Relaxed surfaces of Ta3SiC (Cmcm)

Miller indices refer to the conventional cell with roughly a = 3.3 Å, b = 10.5 Å, c = 8.3 Å. A slab's termination, or an adsorbate's site, needn't be the most stable one. Unless it was free, the lattice is the bulk crystal's, which may come from another functional.

A (001) slab (2 C, 2 Si and 6 Ta atoms), relaxed in r2SCAN with the first 5 atoms held:
10
Lattice="3.315 0 0 1.6575 5.2072 0 0 0 21.5014" pbc="T T F"
Ta 1.657 1.372 6.369
C 1.657 5.167 6.495
Ta 3.315 3.784 7.107
Ta 3.315 0.592 8.699
Si 1.657 2.546 8.699
Ta 3.315 3.793 10.269
C 3.315 0.026 10.73
Ta 1.657 1.49 11.239
Ta 1.657 4.643 12.657
Si 3.315 2.707 12.856

A (001) slab (2 C, 2 Si and 6 Ta atoms), relaxed in r2SCAN with the first 5 atoms held:
10
Lattice="3.315 0 0 1.6575 5.2072 0 0 0 21.5014" pbc="T T F"
Si 3.315 2.632 6.15
Ta 1.657 4.578 6.332
Ta 1.657 1.425 7.802
C 0 0 8.251
Ta 3.315 3.782 8.699
Ta 3.315 0.545 10.304
Si 1.657 2.534 10.275
Ta 3.315 3.754 11.89
C 1.657 5.136 12.508
Ta 1.657 1.343 12.62

A (001) slab with F added as an adsorbate (4 C, 1 F, 4 Si and 12 Ta atoms), relaxed in r2SCAN with the first 10 atoms held:
21
Lattice="1.6575 5.2072 0 -6.63 0 0 0 0 21.5014" pbc="T T F"
Si -3.315 2.632 6.15
Si 0 2.632 6.15
Ta -4.972 4.578 6.332
Ta -1.657 4.578 6.332
Ta -4.972 1.425 7.802
Ta -1.657 1.425 7.802
C -3.315 0 8.251
C 0 0 8.251
Ta -3.315 3.782 8.699
Ta 0 3.782 8.699
Ta -3.306 0.551 10.298
Ta -0.009 0.552 10.297
Si -4.971 2.523 10.308
Si -1.66 2.539 10.26
Ta -3.299 3.817 11.863
Ta -0.02 3.762 11.89
C -4.964 5.152 12.495
C -1.662 5.152 12.491
Ta -1.65 1.342 12.566
Ta -4.975 1.345 12.908
F -4.952 1.539 14.762

A (001) slab with F added as an adsorbate (4 C, 1 F, 4 Si and 12 Ta atoms), relaxed in r2SCAN with the first 10 atoms held:
21
Lattice="1.6575 5.2072 0 -6.63 0 0 0 0 21.5014" pbc="T T F"
Si -3.315 2.632 6.15
Si 0 2.632 6.15
Ta -4.972 4.578 6.332
Ta -1.657 4.578 6.332
Ta -4.972 1.425 7.802
Ta -1.657 1.425 7.802
C -3.315 0 8.251
C 0 0 8.251
Ta -3.315 3.782 8.699
Ta 0 3.782 8.699
Ta -3.316 0.559 10.3
Ta 0.001 0.551 10.295
Si -4.974 2.532 10.27
Si -1.657 2.529 10.277
Ta -3.329 3.804 11.839
Ta 0.015 3.758 11.87
C -4.987 5.139 12.5
C -1.641 5.117 12.482
Ta -5 1.328 12.617
Ta -1.639 1.333 12.627
F -3.315 2.498 13.632
